Relaxed point defects in Bi2GeS4 (R-3m)

Each is one defect in a periodic cell, named by the atoms that it adds and removes. Nearby atoms may have rearranged, and its site needn't be the most stable one. Unless it was free, the lattice is the bulk crystal's, which may come from another functional.

Zr in place of one Bi atom (Bi13Ge7S28Zr, charge +1), loosely relaxed in r2SCAN+rVV10:
49
Lattice="-9.8986 3.429 0 -1.9797 10.287 0 0 -4.572 -12.516" pbc="T T T"
Ge -2 -1.103 -12.501
Ge -3.919 2.309 -12.5
Ge -9.876 5.696 -12.477
Ge -5.94 5.721 -12.492
S -7.905 -0.003 -10.986
S -5.922 3.43 -11.014
S -7.93 6.836 -11.022
S -3.966 6.869 -11.004
S -3.778 0.117 -10.882
S -1.966 3.233 -10.882
S -10.073 3.545 -10.875
Zr -1.987 1.16 -9.251
Bi -5.927 1.14 -9.104
Bi -9.899 1.159 -9.113
Bi -7.933 4.565 -9.095
Bi -3.94 4.583 -9.116
Bi -9.914 8.008 -9.101
Bi -5.939 8.021 -9.094
S -1.972 -0.985 -7.78
S -3.808 2.225 -7.774
S -10.031 5.634 -7.764
S -7.9 2.284 -7.629
S -5.933 5.731 -7.636
S -1.988 5.739 -7.629
S -7.931 9.141 -7.625
S -3.964 -0.004 -4.901
S -9.918 3.409 -4.876
S -5.946 3.402 -4.899
S -2.002 3.421 -4.886
S -7.941 6.851 -4.899
S -3.958 6.863 -4.878
S -9.912 10.264 -4.876
Bi -7.922 4.569 -3.456
Bi -5.929 1.136 -3.419
Bi -1.996 1.134 -3.404
Bi -3.94 4.551 -3.416
Bi -9.897 8.014 -3.417
Bi -5.943 8.013 -3.42
Bi -2.002 7.991 -3.4
S -7.888 2.313 -1.454
S -3.978 2.298 -1.483
S -9.917 5.672 -1.453
S -5.97 5.738 -1.452
S -1.999 5.695 -1.499
S -7.93 9.112 -1.478
S -3.959 9.136 -1.491
Ge -9.917 3.586 -0.052
Ge -6.043 3.344 -0.046
Ge -7.751 6.836 -0.046

Zr in place of one Bi atom (Bi13Ge7S28Zr, charge -1), loosely relaxed in r2SCAN+rVV10:
49
Lattice="-9.8986 3.429 0 -1.9797 10.287 0 0 -4.572 -12.516" pbc="T T T"
Ge -6.116 -1.253 -12.475
Ge -1.976 -1.056 -12.507
Ge -9.885 5.682 -12.378
Ge -5.881 5.784 -12.42
S -3.694 0.253 -11.288
S -5.832 3.372 -11.056
S -7.963 6.842 -10.979
S -4.093 6.976 -11.031
S -7.819 -0.063 -10.928
S -1.954 3.194 -10.886
S -10.135 3.5 -10.891
Zr -2.149 1.021 -9.294
Bi -9.864 1.123 -9.067
Bi -4.073 4.635 -9.102
Bi -5.679 0.808 -8.96
Bi -7.921 4.444 -9.01
Bi -9.961 7.9 -9.018
Bi -6.036 8.335 -8.911
S -3.746 2.278 -7.791
S -10.096 5.517 -7.823
S -1.909 -0.998 -7.706
S -8.007 2.217 -7.588
S -2.058 5.722 -7.625
S -6.017 5.479 -7.545
S -8.12 8.949 -7.317
S -3.987 -0.009 -4.886
S -5.928 3.319 -4.889
S -9.908 3.449 -4.904
S -1.99 3.496 -4.917
S -7.882 6.823 -4.879
S -3.976 6.875 -4.887
S -9.926 10.295 -4.866
Bi -5.899 1.137 -3.37
Bi -1.978 1.16 -3.417
Bi -7.899 4.55 -3.438
Bi -3.921 4.55 -3.44
Bi -9.874 8.028 -3.418
Bi -5.935 8.012 -3.394
Bi -2.004 8.021 -3.431
S -3.981 2.307 -1.552
S -1.941 5.728 -1.629
S -3.913 9.313 -1.564
S -9.844 5.628 -1.526
S -5.974 5.742 -1.481
S -7.924 9.03 -1.48
S -7.933 2.331 -1.436
Ge -9.918 3.6 -0.102
Ge -7.664 6.855 -0.034
Ge -3.822 6.907 -0.023

Zr in place of one Bi atom (Bi13Ge7S28Zr, charge +1), relaxed in HSE06:
49
Lattice="-9.8986 3.429 0 -1.9797 10.287 0 0 -4.572 -12.516" pbc="T T T"
Ge -2.017 -1.084 -12.497
Ge -3.903 2.314 -12.495
Ge -9.863 5.681 -12.454
Ge -5.936 5.715 -12.507
S -7.909 -0.008 -10.994
S -5.92 3.424 -11.026
S -7.948 6.827 -11.039
S -3.962 6.872 -11.014
S -3.764 0.128 -10.888
S -1.97 3.217 -10.884
S -10.084 3.559 -10.88
Zr -1.986 1.162 -9.3
Bi -5.921 1.144 -9.126
Bi -9.909 1.162 -9.138
Bi -7.947 4.565 -9.106
Bi -3.933 4.577 -9.135
Bi -9.912 7.999 -9.123
Bi -5.923 8.029 -9.113
S -1.975 -0.989 -7.824
S -3.809 2.227 -7.822
S -10.03 5.632 -7.805
S -7.898 2.279 -7.682
S -5.933 5.738 -7.694
S -1.987 5.746 -7.683
S -7.932 9.139 -7.681
S -3.966 -0.004 -4.849
S -9.914 3.4 -4.818
S -5.951 3.403 -4.845
S -2.006 3.426 -4.829
S -7.945 6.852 -4.845
S -3.95 6.856 -4.825
S -9.916 10.258 -4.818
Bi -5.922 1.146 -3.394
Bi -1.998 1.126 -3.378
Bi -3.932 4.542 -3.39
Bi -7.923 4.57 -3.424
Bi -9.892 8.022 -3.395
Bi -5.943 8.016 -3.396
Bi -2.016 7.987 -3.38
S -3.974 2.288 -1.483
S -2.01 5.685 -1.489
S -7.918 9.115 -1.475
S -3.972 9.139 -1.495
S -7.87 2.32 -1.449
S -9.923 5.656 -1.449
S -5.981 5.754 -1.444
Ge -6.087 3.309 -0.056
Ge -9.925 3.641 -0.057
Ge -7.698 6.834 -0.05

Zr in place of one Bi atom (Bi13Ge7S28Zr, atomic moments summing to 0.6 μB), relaxed in HSE06:
49
Lattice="-9.8986 3.429 0 -1.9797 10.287 0 0 -4.572 -12.516" pbc="T T T"
Ge -1.997 -1.095 -12.493
Ge -3.909 2.314 -12.496
Ge -9.88 5.693 -12.478
Ge -5.925 5.72 -12.502
S -7.904 -0.015 -10.992
S -5.928 3.432 -11.025
S -7.934 6.853 -11.044
S -3.956 6.851 -11.012
S -3.766 0.112 -10.911
S -1.971 3.211 -10.905
S -10.087 3.559 -10.899
Zr -1.988 1.159 -9.303
Bi -5.905 1.141 -9.157
Bi -9.896 1.173 -9.162
Bi -3.92 4.577 -9.159
Bi -9.905 8.002 -9.153
Bi -5.925 8.021 -9.154
Bi -7.925 4.568 -9.146
S -1.978 -0.98 -7.848
S -3.797 2.205 -7.833
S -10.037 5.625 -7.838
S -7.884 2.288 -7.721
S -5.927 5.737 -7.73
S -1.985 5.752 -7.718
S -7.935 9.133 -7.716
S -3.969 -0.006 -4.817
S -9.92 3.398 -4.786
S -5.956 3.38 -4.81
S -2.014 3.42 -4.794
S -7.941 6.844 -4.811
S -3.96 6.843 -4.79
S -9.911 10.238 -4.791
Bi -5.932 1.127 -3.361
Bi -3.955 4.539 -3.36
Bi -7.93 4.563 -3.397
Bi -9.905 8.006 -3.36
Bi -5.951 8.005 -3.373
Bi -2.009 7.978 -3.356
Bi -2.004 1.127 -3.35
S -3.983 2.283 -1.464
S -2.009 5.678 -1.47
S -7.929 9.095 -1.453
S -3.959 9.135 -1.471
S -7.887 2.307 -1.437
S -9.908 5.647 -1.434
S -5.987 5.759 -1.438
Ge -6.057 3.333 -0.049
Ge -9.904 3.593 -0.049
Ge -7.733 6.85 -0.039

Zr in place of one Bi atom (Bi13Ge7S28Zr, charge -1), loosely relaxed in HSE06:
49
Lattice="-9.8986 3.429 0 -1.9797 10.287 0 0 -4.572 -12.516" pbc="T T T"
Ge -1.956 -1.005 -12.506
Ge -3.845 2.331 -12.509
Ge -6.238 -1.322 -12.319
Ge -9.936 5.738 -12.281
S -3.647 0.303 -11.264
S -2.188 -3.231 -11.061
S -5.766 3.249 -11.084
S -1.904 3.215 -10.905
S -10.118 3.514 -10.941
S -8.116 6.864 -10.931
S -7.748 -0.155 -10.797
Zr -2.021 1.092 -9.353
Bi -9.948 1.111 -9.079
Bi -4.091 4.564 -9.113
Bi -5.719 0.702 -9.01
Bi -7.901 4.343 -9.035
Bi -9.977 7.912 -8.97
Bi -6.165 8.278 -8.969
S -3.672 2.25 -7.865
S -2.009 -0.964 -7.828
S -10.016 5.443 -7.837
S -8.106 2.181 -7.624
S -6.009 5.32 -7.562
S -2.141 5.749 -7.648
S -8.152 8.94 -7.287
S -1.966 3.526 -4.924
S -3.924 6.867 -4.87
S -4.052 0.036 -4.826
S -5.926 3.312 -4.803
S -9.847 3.404 -4.848
S -7.85 6.808 -4.826
S -9.927 10.311 -4.808
Bi -1.968 1.21 -3.455
Bi -7.891 4.555 -3.378
Bi -3.871 4.602 -3.44
Bi -9.888 8.043 -3.381
Bi -5.961 8.002 -3.392
Bi -1.971 8.002 -3.424
Bi -5.886 1.175 -3.302
S -1.93 5.675 -1.658
S -3.898 2.254 -1.588
S -9.886 5.642 -1.588
S -5.913 5.809 -1.518
S -7.851 8.975 -1.517
S -3.92 9.435 -1.525
S -8.02 2.383 -1.361
Ge -0.106 0.216 -0.196
Ge -7.553 6.95 -0.099
Ge -5.73 10.481 -0.059

One S vacancy (Bi18Ge9S35), relaxed in HSE06+D3(BJ):
62
Lattice="11.7448 0 0 -5.8724 -10.1713 0 -19.5747 -11.3015 -12.1943" pbc="T T T"
Ge -9.829 -14.772 -12.185
Ge -11.835 -11.298 -12.185
Ge -13.688 -14.684 -12.021
S -17.584 -16.933 -10.739
S -13.694 -16.902 -10.693
S -9.823 -16.93 -10.731
S -15.612 -13.58 -10.693
S -11.806 -13.597 -10.699
S -7.835 -13.529 -10.677
S -13.701 -10.213 -10.731
S -9.761 -10.192 -10.677
S -5.908 -10.192 -10.686
Bi -9.608 -12.328 -8.854
Bi -6.029 -12.345 -8.875
Bi -7.833 -9.22 -8.875
Bi -15.664 -15.825 -8.792
Bi -11.741 -15.824 -8.794
Bi -7.839 -15.809 -8.788
Bi -13.703 -12.427 -8.794
Bi -11.738 -9.056 -8.788
Bi -3.933 -9.052 -8.798
S -9.755 -14.662 -7.397
S -5.899 -14.66 -7.401
S -11.703 -11.288 -7.397
S -3.96 -11.294 -7.405
S -5.888 -7.953 -7.405
S -9.773 -7.95 -7.401
S -1.969 -7.918 -7.354
S -13.706 -14.694 -7.349
S -11.743 -13.561 -4.781
S -7.842 -13.501 -4.818
S -3.899 -13.542 -4.791
S -9.741 -10.212 -4.818
S -5.9 -10.188 -4.779
S -1.962 -10.205 -4.797
S -7.805 -6.777 -4.791
S -3.946 -6.768 -4.797
S -0.005 -6.784 -4.849
Bi -9.766 -12.419 -3.355
Bi 0.002 -9.036 -3.396
Bi -1.952 -5.651 -3.396
Bi 1.954 -5.653 -3.379
Bi -5.879 -12.416 -3.305
Bi -1.967 -12.428 -3.346
Bi -7.82 -9.055 -3.305
Bi -3.929 -9.049 -3.316
Bi -5.874 -5.661 -3.346
S -7.827 -11.3 -1.486
S -3.913 -11.286 -1.488
S -5.858 -7.917 -1.488
S -1.926 -7.893 -1.5
S 1.926 -7.899 -1.453
S -0.005 -4.554 -1.453
S -0.004 -11.215 -1.436
S -3.843 -4.567 -1.436
S 3.826 -4.572 -1.437
Ge -5.864 -10.166 -0.026
Ge -0.011 -6.787 -0.044
Ge 3.846 -6.707 -0.003
Ge 7.854 -6.696 -0.002
Ge 1.987 -3.487 -0.003
Ge 4 -0.022 -0.002
